Relaxed structures: Pnma Sr2Si(001) on Fm-3m BaO(100)

3 cells of Sr2Si(001) on 8 of BaO(100), with [100] along [011]; the film is strained by +1.6% and −3.6% in the plane and +0.7% along its normal. The learned potential PET-MAD placed the film on the substrate, for up to three pairs of terminations. DFT then relaxed up to 6 Å on each side of the interface, with the rest of the substrate held and the rest of the film rigid, and the same atoms of each slab alone.

The interface (56 Ba, 56 O, 30 Si and 60 Sr atoms), relaxed in r2SCAN+rVV10:
202
Lattice="7.8013 0 0 0 15.6027 0 0 0 56" pbc="T T F"
Ba -0.001 -0.001 7.246
Ba 3.9 -0.001 7.246
Ba -0.001 3.9 7.246
Ba 3.9 3.9 7.246
Ba -0.001 7.8 7.246
Ba 3.9 7.8 7.246
Ba -0.001 11.701 7.246
Ba 3.9 11.701 7.246
O 1.946 1.942 7.385
O 5.846 1.942 7.385
O 1.946 5.843 7.385
O 5.846 5.843 7.385
O 1.946 9.743 7.385
O 5.846 9.743 7.385
O 1.946 13.644 7.385
O 5.846 13.644 7.385
O 3.893 0.004 9.918
O 7.794 0.004 9.918
O 3.893 3.905 9.918
O 7.794 3.905 9.918
O 3.893 7.806 9.918
O 7.794 7.806 9.918
O 3.893 11.706 9.918
O 7.794 11.706 9.918
Ba 1.953 1.954 9.976
Ba 5.854 1.954 9.976
Ba 1.953 5.855 9.976
Ba 5.854 5.855 9.976
Ba 1.953 9.755 9.976
Ba 5.854 9.755 9.976
Ba 1.953 13.656 9.976
Ba 5.854 13.656 9.976
Ba 0 0 12.756
Ba 3.901 0 12.756
O 1.95 1.95 12.756
O 5.851 1.95 12.756
Ba 0 3.901 12.756
Ba 3.901 3.901 12.756
O 1.95 5.851 12.756
O 5.851 5.851 12.756
Ba 0 7.801 12.756
Ba 3.901 7.801 12.756
O 1.95 9.752 12.756
O 5.851 9.752 12.756
Ba 0 11.702 12.756
Ba 3.901 11.702 12.756
O 1.95 13.652 12.756
O 5.851 13.652 12.756
O 0 0 15.515
O 3.901 0 15.515
Ba 1.95 1.95 15.515
Ba 5.851 1.95 15.515
O 0 3.901 15.515
O 3.901 3.901 15.515
Ba 1.95 5.851 15.515
Ba 5.851 5.851 15.515
O 0 7.801 15.515
O 3.901 7.801 15.515
Ba 1.95 9.752 15.515
Ba 5.851 9.752 15.515
O 0 11.702 15.515
O 3.901 11.702 15.515
Ba 1.95 13.652 15.515
Ba 5.851 13.652 15.515
Ba 0 0 18.273
Ba 3.901 0 18.273
O 1.95 1.95 18.273
O 5.851 1.95 18.273
Ba 0 3.901 18.273
Ba 3.901 3.901 18.273
O 1.95 5.851 18.273
O 5.851 5.851 18.273
Ba 0 7.801 18.273
Ba 3.901 7.801 18.273
O 1.95 9.752 18.273
O 5.851 9.752 18.273
Ba 0 11.702 18.273
Ba 3.901 11.702 18.273
O 1.95 13.652 18.273
O 5.851 13.652 18.273
O 7.659 3.982 20.95
O 7.788 0.037 21.003
Ba 2.035 1.938 20.951
Ba 5.828 1.948 20.986
Ba 5.791 5.904 20.977
Ba 5.807 9.775 21.047
O 3.838 11.709 21.037
Ba 5.839 13.637 21.03
O 3.96 0.016 21.084
O 4.002 3.911 21.063
Ba 1.967 5.795 21.102
O 0.007 7.764 21.077
O 3.838 7.756 21.061
Ba 1.988 9.755 21.081
O 0.066 11.716 21.104
Ba 2.018 13.677 21.106
O 1.674 2.273 23.342
Ba 7.564 3.981 23.539
Ba 0.058 0.22 23.588
O 5.9 9.826 23.561
O 5.891 13.606 23.619
Ba 0.017 7.888 23.685
Ba 0.015 11.812 23.705
O 1.817 5.625 23.831
O 1.904 9.813 23.946
O 1.834 13.97 23.868
Ba 3.72 3.642 23.979
Ba 3.89 7.676 23.982
Ba 3.993 11.617 23.989
Ba 4.106 15.455 24.017
O 5.9 1.942 24.1
O 6.022 6.186 24.29
Sr 1.493 4.833 26.321
Sr 1.551 14.591 26.383
Sr 1.599 9.733 26.451
Sr 6.177 1.938 26.73
Sr 6.138 6.791 26.806
Si 3.023 1.877 26.936
Si 3.166 7.133 27.25
Si 3.268 12.276 27.26
Sr 6.292 12.361 27.264
Sr 3.952 4.409 28.753
Si 7.111 4.482 28.797
Sr 4.15 9.651 28.797
Si 7.231 9.715 28.849
Si 7.159 14.92 28.829
Sr 4.021 15.002 28.764
Sr 1.217 1.906 29.503
Sr 1.25 7.133 29.665
Sr 1.394 12.263 29.742
Sr 5.233 7.04 31.001
Sr 5.268 1.906 31.05
Sr 5.242 12.312 31.053
Si 3.216 4.475 31.782
Si 3.216 9.676 31.782
Si 3.216 14.877 31.782
Sr 0.037 4.495 31.987
Sr 0.037 9.696 31.987
Sr 0.037 14.897 31.987
Sr 2.475 1.875 33.508
Sr 2.475 7.076 33.508
Sr 2.475 12.277 33.508
Si 7.094 1.898 33.712
Si 7.094 7.099 33.712
Si 7.094 12.3 33.712
Sr 5.034 4.475 34.457
Sr 5.034 9.676 34.457
Sr 5.034 14.877 34.457
Sr 1.138 4.467 35.854
Sr 1.138 9.668 35.854
Sr 1.138 14.869 35.854
Si 3.199 1.891 36.594
Si 3.199 7.092 36.594
Si 3.199 12.293 36.594
Sr 6.38 1.876 36.8
Sr 6.38 7.077 36.8
Sr 6.38 12.278 36.8
Sr 3.939 4.495 38.325
Sr 3.939 9.696 38.325
Sr 3.939 14.897 38.325
Si 7.12 4.475 38.528
Si 7.12 9.676 38.528
Si 7.12 14.877 38.528
Sr 1.376 1.895 39.273
Sr 1.376 7.096 39.273
Sr 1.376 12.297 39.273
Sr 5.277 1.898 40.668
Sr 5.277 7.099 40.668
Sr 5.277 12.3 40.668
Si 3.216 4.475 41.412
Si 3.216 9.676 41.412
Si 3.216 14.877 41.412
Sr 0.037 4.495 41.616
Sr 0.037 9.696 41.616
Sr 0.037 14.897 41.616
Sr 2.475 1.875 43.137
Sr 2.475 7.076 43.137
Sr 2.475 12.277 43.137
Si 7.094 1.898 43.341
Si 7.094 7.099 43.341
Si 7.094 12.3 43.341
Sr 5.084 4.484 44.102
Sr 5.084 9.685 44.102
Sr 5.084 14.886 44.102
Sr 1.239 4.467 45.507
Sr 1.239 9.668 45.507
Sr 1.239 14.869 45.507
Si 3.164 1.868 46.331
Si 3.164 7.069 46.331
Si 3.164 12.27 46.331
Sr 6.316 1.874 46.387
Sr 6.316 7.075 46.387
Sr 6.316 12.276 46.387
Si 7.212 4.476 47.995
Si 7.212 9.676 47.995
Si 7.212 14.877 47.995
Sr 4.132 4.468 48.12
Sr 4.132 9.668 48.12
Sr 4.132 14.869 48.12
Sr 0.974 1.873 48.816
Sr 0.974 7.073 48.816
Sr 0.974 12.274 48.816

The strained slab of Pnma Sr2Si(001) alone (30 Si and 60 Sr atoms), relaxed in r2SCAN+rVV10:
90
Lattice="7.8013 0 0 0 15.6027 0 0 0 35.84" pbc="T T F"
Sr 1.553 4.578 6.651
Sr 1.553 9.779 6.652
Sr 1.553 14.98 6.651
Sr 6.208 1.978 7.403
Sr 6.208 7.178 7.403
Sr 6.208 12.381 7.403
Si 3.089 1.977 7.484
Si 3.089 7.178 7.483
Si 3.089 12.379 7.483
Sr 3.992 4.576 9.105
Sr 3.994 9.777 9.104
Sr 3.992 14.978 9.105
Si 7.153 4.58 9.156
Si 7.154 9.781 9.156
Si 7.153 14.982 9.156
Sr 1.284 1.98 9.993
Sr 1.284 7.182 9.992
Sr 1.284 12.381 9.992
Sr 5.226 1.97 11.401
Sr 5.226 7.171 11.402
Sr 5.226 12.372 11.402
Si 3.204 4.558 12.142
Si 3.204 9.759 12.142
Si 3.204 14.96 12.142
Sr 0.024 4.579 12.346
Sr 0.024 9.779 12.346
Sr 0.024 14.98 12.346
Sr 2.462 1.958 13.867
Sr 2.462 7.159 13.867
Sr 2.462 12.36 13.867
Si 7.081 1.981 14.071
Si 7.081 7.182 14.071
Si 7.081 12.383 14.071
Sr 5.021 4.558 14.817
Sr 5.021 9.759 14.817
Sr 5.021 14.96 14.817
Sr 1.125 4.55 16.213
Sr 1.125 9.751 16.213
Sr 1.125 14.952 16.213
Si 3.186 1.974 16.953
Si 3.186 7.175 16.953
Si 3.186 12.376 16.953
Sr 6.367 1.959 17.16
Sr 6.367 7.16 17.16
Sr 6.367 12.361 17.16
Sr 3.926 4.578 18.684
Sr 3.926 9.779 18.684
Sr 3.926 14.98 18.684
Si 7.107 4.558 18.887
Si 7.107 9.759 18.887
Si 7.107 14.96 18.887
Sr 1.363 1.978 19.632
Sr 1.363 7.179 19.632
Sr 1.363 12.38 19.632
Sr 5.264 1.981 21.027
Sr 5.264 7.182 21.027
Sr 5.264 12.383 21.027
Si 3.204 4.558 21.771
Si 3.204 9.759 21.771
Si 3.204 14.96 21.771
Sr 0.024 4.579 21.976
Sr 0.024 9.779 21.976
Sr 0.024 14.98 21.976
Sr 2.462 1.958 23.497
Sr 2.462 7.159 23.497
Sr 2.462 12.36 23.497
Si 7.081 1.981 23.701
Si 7.081 7.182 23.701
Si 7.081 12.383 23.701
Sr 5.071 4.567 24.462
Sr 5.071 9.768 24.462
Sr 5.071 14.969 24.462
Sr 1.226 4.55 25.866
Sr 1.226 9.751 25.866
Sr 1.226 14.952 25.866
Si 3.151 1.951 26.69
Sr 6.303 1.957 26.746
Si 3.151 7.152 26.69
Sr 6.303 7.158 26.746
Si 3.151 12.353 26.69
Sr 6.303 12.359 26.746
Si 7.199 4.559 28.355
Si 7.199 9.759 28.355
Si 7.199 14.96 28.355
Sr 4.119 4.551 28.48
Sr 4.119 9.751 28.48
Sr 4.119 14.952 28.48
Sr 0.961 1.956 29.175
Sr 0.961 7.156 29.175
Sr 0.961 12.357 29.175
